Relaxed structures from a DFT study of an interstitial O2 molecule in amorphous Ga-Zn oxide (Ga:Zn = 1:2)

They can include metastable forms and reference structures, such as a clean host or a free molecule. Learned potentials proposed many of the starting structures, and made any amorphous part.

A periodic cell (Ga24O86Zn48, net moment 2 μB), relaxed in r2SCAN:
158
Lattice="12.448 0 0 0 12.448 0 0 0 12.448" pbc="T T T"
Zn 6.074 10.54 0.091
Zn 12.323 10.469 0.149
O 6.459 0.028 0.151
Zn 8.886 2.719 0.281
Ga 11.68 4.328 0.345
O 10.777 5.903 0.349
O 11.37 12.133 0.298
Ga 8.327 12.268 0.27
Zn 6.406 4.375 0.363
Ga 8.964 5.792 0.434
Zn 9.333 9.019 0.372
Zn 4.839 7.378 0.484
O 2.956 7.367 0.668
Zn 11.849 7.454 0.719
O 10.754 2.842 0.762
O 2.986 12.326 0.781
Ga 2.426 1.61 0.933
O 7.026 2.659 1.004
Zn 11.973 1.392 1.071
O 3.992 2.57 1.14
Zn 2.485 5.51 1.07
O 5.718 9.031 1.201
Zn 5.547 1.321 1.313
O 6.048 6.05 1.304
O 0.685 4.717 1.409
Zn 7.184 7.714 1.581
Zn 2.204 10.682 1.59
O 8.977 12.076 1.934
O 8.671 5.317 2.222
O 8.713 8.651 2.16
O 0.319 10.688 2.197
O 1.177 1.98 2.273
Zn 10.817 11.534 2.301
O 12.148 7.863 2.525
Zn 7.347 2.528 2.944
O 2.807 4.675 2.899
Ga 4.948 9.476 2.876
O 3.488 10.548 2.948
Zn 6.87 5.445 3.03
O 6.324 0.853 3.098
Zn 4.222 3.299 3.087
Ga 1.019 3.909 3.066
Zn 7.592 11.811 3.22
O 11.47 0.708 3.309
O 9.188 2.539 3.263
O 4.504 7.741 3.378
Zn 9.752 4.361 3.521
Ga 12.347 9.421 3.469
O 6.373 10.404 3.554
O 6.038 3.821 3.709
O 10.594 10.092 3.754
Ga 0.727 1.11 3.88
O 11.732 4.536 3.937
Zn 11.909 6.486 3.863
Ga 9.245 8.653 3.863
Zn 3.142 6.343 3.984
Zn 3.454 12.082 4.069
Ga 10.032 1.344 4.296
O 3.839 1.752 4.256
O 7.18 6.884 4.307
O 1.353 6.694 4.473
O 1.103 2.786 4.646
O 10.215 7.271 4.666
O 1.608 12.254 4.705
Zn 5.601 1.052 4.893
Ga 5.533 7.403 4.907
O 8.967 12.383 4.877
O 0.536 9.42 5.224
O 8.372 9.414 5.312
O 8.593 4.399 5.383
O 4.467 5.999 5.431
Zn 8.601 6.327 5.538
Zn 6.52 10.351 5.465
Zn 9.855 10.77 5.479
Zn 6.746 3.726 5.577
O 4.697 11.851 5.593
Zn 2.798 2.504 5.719
Zn 12.107 3.6 5.688
O 10.749 2.143 5.801
Ga 1.104 7.756 5.913
O 5.326 8.906 5.874
Zn 0.887 11.185 6.146
O 6.88 1.756 6.169
O 2.695 4.202 6.628
Zn 10.678 7.97 6.58
Zn 8.247 0.461 6.655
Zn 9.487 3.373 6.815
O 12.208 6.912 6.819
Ga 4.255 5.067 6.998
Zn 3.866 9.36 6.957
Ga 3.632 12.274 7.023
O 2.484 7.974 7.095
O 10.307 9.844 7.137
O 7.364 11.158 7.109
O 5.652 3.913 7.177
O 8.912 7.285 7.203
O 2.65 1.332 7.277
O 6.36 6.586 7.307
O 2.492 10.805 7.276
O 11.953 12.146 7.324
Zn 8.315 9.197 7.408
O 12.393 3.11 7.55
Ga 11.427 1.485 7.78
O 9.46 1.481 7.917
Zn 5.936 2.157 7.907
O 10.084 4.704 8.018
O 6.164 7.555 8.001
Zn 1.695 3.711 8.129
O 4.986 0.418 8.263
Zn 11.795 5.648 8.262
Ga 11.25 10.791 8.411
Ga 6.086 11.36 8.436
O 4.928 9.98 8.507
O 3.965 5.973 8.624
Ga 2.47 7.041 8.639
Ga 9.212 6.187 8.692
O 1.215 5.701 9.01
Zn 3.002 1.154 9.226
Zn 1.825 10.325 9.153
O 0.002 9.708 9.267
O 7.965 9.052 9.393
O 10.734 6.885 9.453
Zn 8.577 1.202 9.587
O 6.953 2.297 9.619
O 7.661 5.88 9.561
O 11.765 1.412 9.713
O 10.064 11.382 9.727
O 2.193 2.872 9.796
O 7.218 11.968 9.794
O 2.658 8.402 9.951
O 2.27 11.964 10.008
Zn 4.612 9.088 10.146
Zn 7.225 4.138 10.17
Ga 8.453 10.593 10.174
Zn 11.606 8.273 10.329
Zn 4.598 5.8 10.439
Zn 7.317 7.521 10.537
Ga 0.567 2.435 10.569
Zn 6.064 0.936 10.798
Ga 1.197 5.449 10.849
Zn 10.874 0.263 10.988
O 4.167 1.239 10.985
O 5.365 7.512 10.991
O 12.37 4.145 11.054
O 5.427 4.225 11.117
Zn 3.773 3.187 11.323
O 4.598 10.6 11.35
O 9.044 1.049 11.523
O 0.622 7.12 11.507
Ga 3.361 11.932 11.459
O 2.84 5.017 11.58
Ga 2.088 8.26 11.774
O 8.309 4.393 11.879
O 8.227 10.492 12.023
O 11.116 9.009 12.121
O 1.044 1.728 12.169
O 8.256 7.408 12.272
O 1.711 9.964 12.255

A periodic cell (Ga24O86Zn48, net moment 2 μB), relaxed in HSE06:
158
Lattice="12.448 0 0 0 12.448 0 0 0 12.448" pbc="T T T"
O 6.456 0.029 0.139
Zn 6.069 10.539 0.087
Zn 12.328 10.459 0.165
Zn 8.889 2.721 0.267
Ga 11.679 4.329 0.338
O 11.389 12.135 0.3
Ga 8.316 12.264 0.262
Zn 6.404 4.375 0.357
Ga 8.963 5.79 0.445
O 10.773 5.896 0.358
Zn 9.32 9.02 0.364
Zn 4.849 7.384 0.488
O 10.759 2.842 0.741
O 2.966 7.346 0.654
Zn 11.84 7.449 0.728
O 2.974 12.327 0.764
Ga 2.429 1.607 0.934
O 7.029 2.659 0.998
Zn 11.985 1.4 1.051
Zn 2.48 5.496 1.062
O 3.99 2.558 1.151
O 5.723 9.034 1.21
Zn 5.556 1.322 1.31
O 6.055 6.049 1.307
O 0.683 4.702 1.4
Zn 7.188 7.718 1.59
Zn 2.213 10.68 1.583
O 8.971 12.058 1.917
O 8.672 5.316 2.226
O 8.73 8.637 2.16
O 0.33 10.686 2.201
O 1.172 1.969 2.264
Zn 10.821 11.547 2.302
O 12.16 7.867 2.532
Zn 7.348 2.526 2.934
O 2.793 4.672 2.902
Ga 4.954 9.479 2.883
O 3.509 10.562 2.93
Zn 6.867 5.436 3.031
O 6.326 0.854 3.097
Zn 4.214 3.292 3.094
Ga 1.013 3.904 3.059
Zn 7.592 11.817 3.215
O 11.465 0.705 3.325
O 9.188 2.538 3.265
O 4.49 7.753 3.384
Zn 9.751 4.356 3.528
Ga 12.358 9.425 3.468
O 6.382 10.4 3.556
O 6.038 3.811 3.709
O 10.607 10.092 3.749
Ga 0.725 1.103 3.866
O 11.743 4.537 3.929
Zn 11.923 6.49 3.873
Ga 9.273 8.657 3.851
Zn 3.128 6.338 3.99
Zn 3.45 12.07 4.085
Ga 10.029 1.349 4.298
O 3.838 1.752 4.265
O 7.153 6.87 4.312
O 1.352 6.72 4.493
O 1.101 2.774 4.628
O 10.218 7.27 4.66
O 1.605 12.26 4.701
Zn 5.597 1.048 4.89
Ga 5.513 7.396 4.903
O 8.973 12.387 4.878
O 0.54 9.437 5.221
O 8.395 9.401 5.302
O 8.592 4.409 5.394
O 4.449 6.001 5.437
Zn 8.592 6.342 5.527
Zn 6.544 10.312 5.462
Zn 9.856 10.768 5.467
Zn 6.747 3.725 5.577
O 4.695 11.85 5.598
Zn 2.78 2.482 5.724
Zn 12.112 3.569 5.676
O 10.729 2.153 5.799
Ga 1.107 7.785 5.924
O 5.331 8.892 5.877
O 6.879 1.755 6.167
Zn 0.9 11.202 6.152
Zn 8.249 0.467 6.647
O 2.687 4.184 6.629
Zn 10.664 7.98 6.563
Zn 9.502 3.393 6.821
O 12.21 6.958 6.832
Ga 4.239 5.052 6.989
Zn 3.877 9.359 6.962
Ga 3.648 12.268 7.033
O 2.484 7.984 7.106
O 10.309 9.857 7.135
O 7.375 11.151 7.104
O 5.638 3.91 7.166
O 8.909 7.287 7.201
O 2.659 1.313 7.281
O 6.346 6.594 7.331
O 2.5 10.809 7.282
O 11.954 12.148 7.337
Zn 8.335 9.203 7.421
O 12.393 3.081 7.541
Ga 11.424 1.479 7.799
O 9.468 1.477 7.922
Zn 5.942 2.159 7.902
O 10.102 4.724 8.02
O 6.144 7.531 8.031
Zn 1.674 3.723 8.128
O 4.999 0.411 8.261
Zn 11.791 5.707 8.273
Ga 11.246 10.794 8.412
Ga 6.096 11.357 8.422
O 4.94 9.982 8.508
O 3.948 5.956 8.617
Ga 2.472 7.04 8.637
Ga 9.215 6.196 8.688
O 1.212 5.71 9.012
Zn 2.974 1.151 9.226
Zn 1.817 10.33 9.151
O 12.444 9.719 9.27
O 7.967 9.058 9.4
O 10.718 6.912 9.46
Zn 8.574 1.205 9.587
O 6.957 2.301 9.614
O 7.674 5.883 9.56
O 11.766 1.413 9.727
O 10.065 11.373 9.732
O 2.18 2.872 9.788
O 7.222 11.967 9.781
O 2.661 8.386 9.959
O 2.268 11.96 10.017
Zn 4.604 9.094 10.148
Zn 7.222 4.145 10.177
Ga 8.45 10.598 10.171
Zn 11.608 8.285 10.344
Zn 4.59 5.809 10.435
Zn 7.322 7.517 10.547
Ga 0.561 2.444 10.572
Zn 6.06 0.931 10.779
Ga 1.193 5.451 10.846
Zn 10.87 0.253 10.993
O 4.164 1.242 10.974
O 5.366 7.515 10.991
O 5.422 4.233 11.111
O 12.368 4.151 11.05
Zn 3.767 3.192 11.295
O 4.594 10.604 11.35
O 9.043 1.04 11.523
O 0.624 7.114 11.513
Ga 3.369 11.942 11.453
O 2.83 5.012 11.569
Ga 2.091 8.244 11.778
O 8.307 4.4 11.883
O 8.22 10.494 12.014
O 11.114 9.006 12.139
O 1.06 1.753 12.165
O 8.257 7.401 12.281
O 1.709 9.938 12.264

A periodic cell (Ga24O84Zn48), relaxed in r2SCAN:
156
Lattice="12.448 0 0 0 12.448 0 0 0 12.448" pbc="T T T"
Zn 6.06 10.535 0.099
Zn 12.318 10.46 0.141
O 6.463 0.026 0.153
Zn 8.892 2.718 0.285
Ga 11.688 4.33 0.35
Zn 6.368 4.367 0.313
O 11.392 12.141 0.29
Ga 8.33 12.248 0.262
Ga 8.973 5.785 0.44
O 10.781 5.907 0.354
Zn 4.855 7.323 0.355
Zn 9.338 9.035 0.396
O 2.984 7.34 0.645
Zn 11.858 7.451 0.734
O 2.943 12.37 0.741
O 10.756 2.844 0.764
Ga 2.447 1.676 0.909
O 7.026 2.675 0.984
Zn 11.992 1.402 1.061
Zn 2.491 5.487 1.114
O 4.031 2.556 1.228
O 5.69 8.998 1.18
Zn 5.554 1.312 1.326
O 6.041 6.042 1.279
O 0.648 4.745 1.461
Zn 7.165 7.709 1.597
Zn 2.187 10.724 1.557
O 8.976 12.012 1.923
O 8.663 5.279 2.209
O 8.7 8.65 2.163
O 0.311 10.676 2.198
O 1.187 1.995 2.272
Zn 10.831 11.529 2.301
O 12.179 7.849 2.543
Ga 4.918 9.478 2.835
Zn 7.348 2.512 2.931
O 3.498 10.598 2.889
O 2.802 4.682 2.952
Zn 6.851 5.414 3.002
O 6.35 0.826 3.102
Zn 4.216 3.286 3.124
Ga 1.017 3.907 3.087
O 9.191 2.512 3.245
Zn 7.6 11.764 3.229
O 11.475 0.706 3.303
Zn 9.76 4.332 3.504
O 4.458 7.833 3.535
Ga 12.355 9.416 3.482
O 6.344 10.372 3.562
O 6.049 3.798 3.722
O 10.6 10.081 3.76
Ga 0.736 1.103 3.869
Zn 11.917 6.477 3.877
Ga 9.245 8.653 3.862
O 11.719 4.527 3.956
Zn 3.144 6.345 4.064
Zn 3.453 12.089 4.062
O 7.193 6.89 4.233
Ga 10.036 1.331 4.294
O 3.852 1.722 4.291
O 1.34 6.645 4.564
O 1.103 2.773 4.664
O 10.211 7.27 4.676
O 1.6 12.228 4.684
Zn 5.614 1.014 4.895
O 8.97 12.372 4.871
Ga 5.598 7.423 4.955
O 0.528 9.402 5.243
O 8.353 9.432 5.281
O 8.632 4.374 5.371
O 4.571 5.965 5.41
Zn 8.589 6.296 5.473
Zn 6.451 10.352 5.469
Zn 9.85 10.756 5.49
Zn 6.777 3.717 5.575
O 4.706 11.785 5.588
Zn 2.788 2.462 5.743
Zn 12.086 3.593 5.682
O 10.745 2.126 5.808
Ga 1.057 7.745 5.977
O 6.874 1.754 6.164
O 5.564 8.759 6.167
Zn 0.904 11.175 6.15
Zn 8.253 0.461 6.645
Zn 10.591 7.952 6.608
O 2.785 4.16 6.657
Zn 9.496 3.371 6.842
O 12.144 6.928 6.896
Ga 4.332 5.063 6.972
Zn 3.926 9.273 6.996
Ga 3.641 12.213 7.03
O 2.487 7.94 7.106
O 10.258 9.822 7.15
O 7.346 11.178 7.092
O 2.604 1.242 7.244
O 5.777 3.983 7.236
O 8.758 7.254 7.158
Zn 8.172 9.166 7.331
O 2.509 10.739 7.264
O 11.947 12.126 7.319
O 12.351 3.149 7.553
Ga 11.429 1.473 7.773
O 9.462 1.473 7.916
Zn 5.955 2.175 7.904
Zn 1.649 3.796 8.099
O 9.98 4.701 8.105
O 4.985 0.447 8.24
Zn 11.71 5.681 8.35
Ga 11.236 10.763 8.397
Ga 6.091 11.394 8.43
O 4.094 6.071 8.529
O 4.912 10.037 8.521
Ga 9.062 6.203 8.658
Ga 2.531 7.031 8.672
O 1.239 5.714 9.027
Zn 1.819 10.313 9.149
Zn 2.964 1.17 9.184
O 7.939 9.082 9.332
O 12.44 9.685 9.262
O 7.448 5.926 9.512
O 10.573 6.93 9.456
Zn 8.594 1.172 9.59
O 6.976 2.278 9.617
O 11.774 1.415 9.701
O 2.165 2.891 9.73
O 10.069 11.385 9.722
O 7.22 11.98 9.795
Zn 5.289 5.919 9.992
O 2.685 8.403 9.964
O 2.272 11.97 9.981
Ga 8.454 10.602 10.145
Zn 7.32 4.08 10.177
Zn 4.611 9.148 10.158
Zn 11.575 8.257 10.33
Ga 0.556 2.471 10.554
Zn 7.433 7.646 10.563
Zn 6.051 0.947 10.809
Ga 1.201 5.435 10.877
O 5.474 7.612 10.943
Zn 10.892 0.265 10.982
O 4.156 1.314 10.959
O 12.312 4.168 11.024
O 5.447 4.306 11.026
Zn 3.76 3.309 11.156
O 4.596 10.66 11.354
Ga 3.359 11.995 11.434
O 9.054 1.04 11.53
O 0.609 7.122 11.491
O 2.707 4.865 11.717
O 8.338 4.401 11.844
Ga 2.09 8.244 11.779
O 8.219 10.474 11.995
O 11.11 8.999 12.131
O 1.046 1.794 12.162
O 1.698 9.947 12.249
O 8.279 7.406 12.288

A periodic cell (Ga24O84Zn48), relaxed in HSE06:
156
Lattice="12.448 0 0 0 12.448 0 0 0 12.448" pbc="T T T"
O 6.463 0.026 0.145
Zn 6.053 10.534 0.094
Zn 12.322 10.45 0.159
Zn 8.893 2.72 0.274
Ga 11.685 4.329 0.346
Zn 6.367 4.37 0.302
O 11.407 12.139 0.293
Ga 8.322 12.243 0.255
Ga 8.971 5.784 0.448
O 10.776 5.9 0.363
Zn 4.866 7.326 0.352
Zn 9.325 9.034 0.389
O 2.995 7.32 0.63
O 10.759 2.842 0.748
Zn 11.851 7.444 0.744
O 2.931 12.368 0.726
Ga 2.448 1.67 0.912
Zn 12.002 1.407 1.044
O 7.027 2.678 0.978
Zn 2.485 5.474 1.107
O 4.027 2.54 1.244
O 5.692 9.001 1.188
Zn 5.564 1.313 1.326
O 6.049 6.042 1.278
O 0.644 4.732 1.456
Zn 7.167 7.714 1.6
Zn 2.195 10.72 1.553
O 8.971 11.996 1.908
O 8.663 5.279 2.211
O 8.714 8.633 2.163
O 0.32 10.673 2.204
O 1.181 1.985 2.266
Zn 10.834 11.54 2.304
O 12.188 7.851 2.551
Ga 4.923 9.479 2.842
Zn 7.348 2.516 2.922
O 3.515 10.607 2.876
O 2.789 4.678 2.954
Zn 6.848 5.409 3
O 6.354 0.83 3.103
Zn 4.209 3.279 3.131
Ga 1.011 3.901 3.081
O 9.189 2.513 3.248
Zn 7.599 11.772 3.223
O 11.471 0.703 3.319
Zn 9.756 4.33 3.514
O 4.448 7.841 3.54
Ga 12.36 9.417 3.483
O 6.349 10.373 3.563
O 6.049 3.794 3.722
O 10.607 10.079 3.756
Ga 0.733 1.097 3.859
Zn 11.928 6.479 3.89
Ga 9.265 8.655 3.853
O 11.729 4.527 3.95
Zn 3.13 6.342 4.066
Zn 3.451 12.077 4.076
O 7.168 6.876 4.24
Ga 10.032 1.336 4.295
O 3.853 1.722 4.304
O 1.102 2.761 4.648
O 1.338 6.669 4.583
O 10.21 7.268 4.672
O 1.599 12.234 4.68
Zn 5.612 1.014 4.893
O 8.974 12.377 4.872
Ga 5.579 7.414 4.954
O 0.531 9.414 5.242
O 8.367 9.418 5.273
O 8.629 4.387 5.381
O 4.548 5.968 5.417
Zn 8.576 6.313 5.47
Zn 6.464 10.325 5.467
Zn 9.845 10.754 5.477
Zn 6.778 3.72 5.574
O 4.707 11.786 5.593
Zn 2.773 2.446 5.749
Zn 12.091 3.563 5.669
O 10.724 2.136 5.805
Ga 1.059 7.768 5.989
O 6.874 1.756 6.164
O 5.556 8.751 6.158
Zn 0.917 11.188 6.154
Zn 8.255 0.47 6.638
Zn 10.584 7.963 6.593
O 2.781 4.144 6.666
Zn 9.508 3.387 6.847
O 12.145 6.964 6.907
Ga 4.319 5.054 6.97
Zn 3.93 9.271 7.003
Ga 3.656 12.208 7.037
O 2.482 7.951 7.123
O 10.258 9.834 7.146
O 7.356 11.175 7.086
O 2.615 1.226 7.247
O 5.765 3.982 7.228
O 8.763 7.257 7.16
Zn 8.191 9.172 7.341
O 2.516 10.745 7.271
O 11.948 12.13 7.332
O 12.351 3.121 7.544
Ga 11.428 1.468 7.793
O 9.47 1.47 7.922
Zn 5.963 2.178 7.901
Zn 1.631 3.8 8.1
O 9.995 4.718 8.107
O 4.997 0.439 8.238
Zn 11.708 5.729 8.362
Ga 11.23 10.767 8.396
Ga 6.1 11.39 8.417
O 4.084 6.061 8.525
O 4.929 10.033 8.518
Ga 9.067 6.209 8.655
Ga 2.532 7.029 8.677
O 1.237 5.72 9.033
Zn 1.806 10.319 9.148
Zn 2.937 1.164 9.185
O 7.95 9.087 9.34
O 12.429 9.694 9.264
O 7.457 5.929 9.506
O 10.56 6.949 9.467
Zn 8.592 1.173 9.59
O 6.982 2.282 9.614
O 11.776 1.416 9.715
O 2.154 2.889 9.725
O 10.069 11.38 9.725
O 7.222 11.979 9.783
Zn 5.305 5.933 9.969
O 2.687 8.391 9.972
O 2.271 11.965 9.99
Ga 8.453 10.609 10.143
Zn 7.319 4.085 10.183
Zn 4.603 9.154 10.156
Zn 11.574 8.267 10.345
Ga 0.552 2.478 10.56
Zn 7.435 7.647 10.564
Zn 6.048 0.943 10.793
Ga 1.196 5.434 10.878
O 5.479 7.617 10.935
Zn 10.89 0.257 10.988
O 4.155 1.315 10.951
O 12.311 4.17 11.025
O 5.446 4.318 11.014
Zn 3.758 3.32 11.123
O 4.593 10.665 11.351
Ga 3.367 12.004 11.429
O 9.053 1.03 11.531
O 0.612 7.115 11.498
O 2.693 4.853 11.711
O 8.337 4.406 11.847
Ga 2.092 8.23 11.783
O 8.213 10.475 11.986
O 11.109 8.995 12.149
O 1.058 1.81 12.161
O 8.279 7.4 12.291
O 1.696 9.922 12.262

A periodic cell (Ga24O86Zn48, charge -1, net moment 1 μB), relaxed in r2SCAN:
158
Lattice="12.448 0 0 0 12.448 0 0 0 12.448" pbc="T T T"
O 6.484 0.022 0.126
Zn 12.3 10.422 0.142
Ga 8.348 12.224 0.242
Zn 8.983 2.68 0.312
Zn 6.443 4.318 0.316
Zn 4.869 7.295 0.319
O 11.395 12.103 0.272
Ga 9.063 5.73 0.412
Zn 9.337 9.048 0.383
Ga 11.807 4.25 0.524
O 10.873 5.824 0.464
O 3.011 7.359 0.646
O 3.109 12.324 0.617
O 10.848 2.749 0.822
Zn 11.888 7.423 0.771
Ga 2.543 1.586 0.916
Zn 12.133 1.31 1.045
O 7.098 2.635 0.979
O 5.787 8.985 1.05
Zn 2.553 5.461 1.098
O 4.078 2.572 1.185
O 6.088 6.018 1.216
Zn 5.58 1.29 1.333
Zn 2.187 10.776 1.445
Zn 7.212 7.653 1.465
O 0.749 4.703 1.645
O 8.991 11.993 1.902
O 8.687 8.608 2.133
O 1.278 1.414 2.199
O 8.697 5.236 2.177
O 0.34 10.629 2.203
Zn 10.861 11.576 2.338
O 12.195 7.807 2.594
O 3.665 10.583 2.571
Ga 5.06 9.454 2.71
Zn 7.369 2.507 2.942
O 3.003 4.864 2.928
Zn 6.906 5.482 2.98
O 6.354 0.835 3.103
Zn 4.273 3.378 3.083
O 9.215 2.449 3.27
Zn 7.637 11.811 3.255
O 4.794 7.773 3.422
O 11.53 0.615 3.495
Zn 9.725 4.276 3.523
Ga 1.124 4.525 3.483
Ga 12.276 9.408 3.492
O 6.381 10.391 3.558
O 6.128 3.864 3.675
O 10.525 10.081 3.725
Ga 0.834 1.119 3.907
Zn 11.686 6.532 3.927
Ga 9.109 8.657 3.87
Zn 3.306 6.516 3.992
O 11.59 4.615 4.083
Zn 3.279 11.456 4.177
O 3.897 1.987 4.339
O 7.347 6.885 4.261
Ga 10.069 1.298 4.354
O 2.487 8.603 4.424
O 1.338 6.241 4.47
O 1.123 2.901 4.55
O 10.13 7.345 4.722
Zn 5.469 1.01 4.833
O 1.626 12.211 4.818
O 8.951 12.361 4.893
Ga 5.775 7.459 4.986
O 3.266 9.493 5.024
O 0.287 9.264 5.309
O 8.296 9.466 5.3
O 8.613 4.307 5.402
Zn 6.731 3.68 5.548
O 4.611 6.105 5.455
Zn 8.671 6.21 5.535
Zn 6.38 10.435 5.461
Zn 9.814 10.726 5.516
O 4.622 11.795 5.574
Zn 2.805 2.603 5.735
Zn 12.069 3.574 5.694
Ga 1.101 7.577 5.84
O 10.758 2.116 5.861
O 6.796 1.732 6.128
Zn 0.798 11.073 6.174
O 5.815 8.703 6.311
Zn 8.178 0.462 6.636
Zn 10.631 8.002 6.645
O 2.728 4.304 6.65
O 12.12 6.797 6.73
Zn 9.454 3.323 6.881
Zn 3.905 9.185 6.947
Ga 4.324 5.126 6.963
Ga 3.495 12.256 6.978
O 2.424 7.848 7.096
O 7.248 11.217 7.08
O 2.573 1.362 7.222
O 5.722 3.98 7.204
O 8.775 7.227 7.178
Zn 7.806 8.968 7.239
O 10.284 9.826 7.151
O 2.403 10.775 7.304
O 11.932 12.13 7.356
O 12.358 3.16 7.569
Ga 11.426 1.474 7.781
O 9.44 1.459 7.91
Zn 5.905 2.164 7.87
Zn 1.665 3.786 8.1
O 9.977 4.668 8.118
O 4.886 0.453 8.199
Zn 11.725 5.631 8.263
O 4.837 10.01 8.443
Ga 11.21 10.759 8.413
Ga 5.986 11.407 8.408
O 4.096 6.084 8.553
Ga 9.094 6.186 8.673
Ga 2.501 7.001 8.684
O 1.202 5.704 9.05
Zn 2.996 1.229 9.152
Zn 1.78 10.355 9.163
O 7.849 9.056 9.284
O 12.413 9.704 9.319
O 10.637 6.919 9.403
O 7.476 5.895 9.515
Zn 8.585 1.135 9.575
O 6.983 2.275 9.564
O 11.773 1.432 9.718
O 2.173 2.925 9.739
O 10.022 11.393 9.71
O 7.168 11.968 9.756
O 2.273 12.027 9.942
Zn 5.288 5.866 10.004
O 2.679 8.379 9.958
Zn 4.614 9.088 10.078
Ga 8.403 10.581 10.065
Zn 7.364 4.05 10.175
Zn 11.596 8.229 10.351
Zn 7.44 7.619 10.547
Ga 0.58 2.466 10.575
Zn 6.098 0.977 10.807
O 4.21 1.348 10.893
Ga 1.188 5.42 10.895
O 5.485 7.581 10.91
Zn 10.887 0.258 10.976
O 5.492 4.276 11.044
Zn 3.78 3.303 11.214
O 12.35 4.137 11.154
O 4.671 10.667 11.184
Ga 3.448 12.013 11.314
O 9.058 1.028 11.513
O 0.618 7.108 11.52
O 2.741 4.9 11.7
O 8.425 4.344 11.823
Ga 2.102 8.235 11.772
O 8.233 10.461 11.935
O 1.152 1.808 12.153
O 8.38 7.351 12.224
O 11.117 8.942 12.16
O 1.67 9.941 12.179
Zn 6.073 10.543 12.439

A periodic cell (Ga24O86Zn48, charge -1, net moment 1 μB), relaxed in HSE06:
158
Lattice="12.448 0 0 0 12.448 0 0 0 12.448" pbc="T T T"
O 6.486 0.021 0.117
Zn 12.307 10.412 0.164
Ga 8.342 12.217 0.233
Zn 8.986 2.683 0.299
Zn 6.441 4.322 0.307
Zn 4.88 7.301 0.319
O 11.412 12.101 0.275
Ga 9.058 5.731 0.419
Zn 9.327 9.046 0.378
Ga 11.806 4.256 0.521
O 10.865 5.821 0.459
O 3.019 7.343 0.628
O 3.095 12.316 0.607
O 10.853 2.756 0.811
Zn 11.879 7.416 0.776
Ga 2.546 1.575 0.92
Zn 12.141 1.318 1.03
O 7.098 2.638 0.973
Zn 2.539 5.458 1.1
O 5.787 8.991 1.058
O 4.075 2.551 1.205
O 6.096 6.021 1.219
Zn 5.591 1.288 1.333
Zn 2.203 10.755 1.447
Zn 7.212 7.662 1.471
O 0.735 4.714 1.65
O 8.99 11.977 1.884
O 8.7 8.597 2.136
O 1.276 1.41 2.193
O 8.699 5.234 2.178
O 0.348 10.62 2.209
Zn 10.865 11.58 2.34
O 12.195 7.808 2.598
O 3.683 10.599 2.577
Ga 5.066 9.461 2.718
Zn 7.37 2.509 2.931
O 2.986 4.858 2.936
Zn 6.906 5.467 2.979
O 6.361 0.837 3.104
Zn 4.263 3.369 3.092
Zn 7.642 11.818 3.245
O 9.214 2.448 3.273
O 4.787 7.787 3.431
O 11.524 0.618 3.498
Zn 9.724 4.27 3.531
Ga 1.115 4.53 3.485
Ga 12.283 9.404 3.494
O 6.39 10.394 3.556
O 6.126 3.854 3.679
O 10.534 10.078 3.724
Ga 0.827 1.117 3.894
Zn 11.688 6.534 3.932
Ga 9.13 8.664 3.864
Zn 3.305 6.497 4.01
O 11.594 4.616 4.083
Zn 3.289 11.484 4.179
O 7.326 6.865 4.265
Ga 10.066 1.3 4.354
O 3.899 1.984 4.354
O 2.504 8.637 4.399
O 1.121 2.896 4.536
O 1.327 6.25 4.487
O 10.128 7.344 4.718
Zn 5.476 1.016 4.834
O 1.621 12.221 4.807
O 8.956 12.364 4.892
Ga 5.766 7.454 4.982
O 3.238 9.51 5.016
O 0.297 9.263 5.305
O 8.303 9.451 5.293
O 8.617 4.315 5.415
O 4.605 6.108 5.466
Zn 8.661 6.221 5.53
Zn 6.387 10.425 5.458
Zn 9.805 10.722 5.508
Zn 6.739 3.683 5.552
O 4.631 11.798 5.579
Zn 2.79 2.584 5.741
Zn 12.073 3.544 5.683
O 10.742 2.116 5.859
Ga 1.085 7.582 5.851
O 6.802 1.735 6.133
Zn 0.813 11.085 6.172
O 5.812 8.699 6.301
Zn 8.184 0.467 6.63
Zn 10.614 8.011 6.635
O 2.732 4.286 6.659
O 12.111 6.82 6.748
Zn 9.473 3.335 6.89
Zn 3.906 9.184 6.941
Ga 4.318 5.116 6.962
Ga 3.517 12.248 6.989
O 2.423 7.844 7.089
O 10.286 9.837 7.146
O 7.256 11.217 7.074
O 2.587 1.341 7.226
O 5.717 3.981 7.202
O 8.772 7.224 7.18
Zn 7.797 8.96 7.239
O 2.415 10.778 7.306
O 11.938 12.13 7.368
O 12.359 3.129 7.559
Ga 11.428 1.466 7.797
O 9.451 1.456 7.917
Zn 5.915 2.166 7.87
Zn 1.646 3.791 8.099
O 9.986 4.68 8.13
O 4.899 0.446 8.203
Zn 11.716 5.676 8.286
O 4.853 10.006 8.434
Ga 11.205 10.761 8.409
Ga 5.997 11.403 8.398
O 4.088 6.074 8.547
Ga 9.093 6.19 8.673
Ga 2.503 6.999 8.676
O 1.202 5.709 9.054
Zn 2.975 1.224 9.154
Zn 1.764 10.37 9.155
O 7.852 9.06 9.287
O 12.405 9.711 9.316
O 10.616 6.939 9.42
O 7.478 5.899 9.512
Zn 8.584 1.136 9.577
O 6.989 2.277 9.565
O 11.778 1.431 9.733
O 2.163 2.924 9.734
O 10.024 11.385 9.713
O 7.173 11.966 9.745
Zn 5.303 5.882 9.984
O 2.68 8.363 9.958
O 2.271 12.024 9.951
Zn 4.603 9.096 10.073
Ga 8.403 10.584 10.059
Zn 7.359 4.056 10.182
Zn 11.595 8.24 10.362
Zn 7.44 7.622 10.549
Ga 0.578 2.47 10.583
Zn 6.092 0.97 10.792
O 4.207 1.347 10.89
Ga 1.187 5.419 10.895
O 5.486 7.589 10.904
Zn 10.888 0.247 10.981
O 5.487 4.288 11.034
Zn 3.775 3.312 11.185
O 12.351 4.14 11.155
O 4.669 10.674 11.178
Ga 3.451 12.018 11.312
O 9.061 1.02 11.515
O 0.62 7.102 11.522
O 2.724 4.888 11.703
O 8.419 4.351 11.827
Ga 2.103 8.221 11.768
O 8.229 10.46 11.925
O 1.166 1.827 12.155
O 8.375 7.348 12.23
O 11.116 8.941 12.174
O 1.671 9.916 12.192
Zn 6.068 10.541 12.43
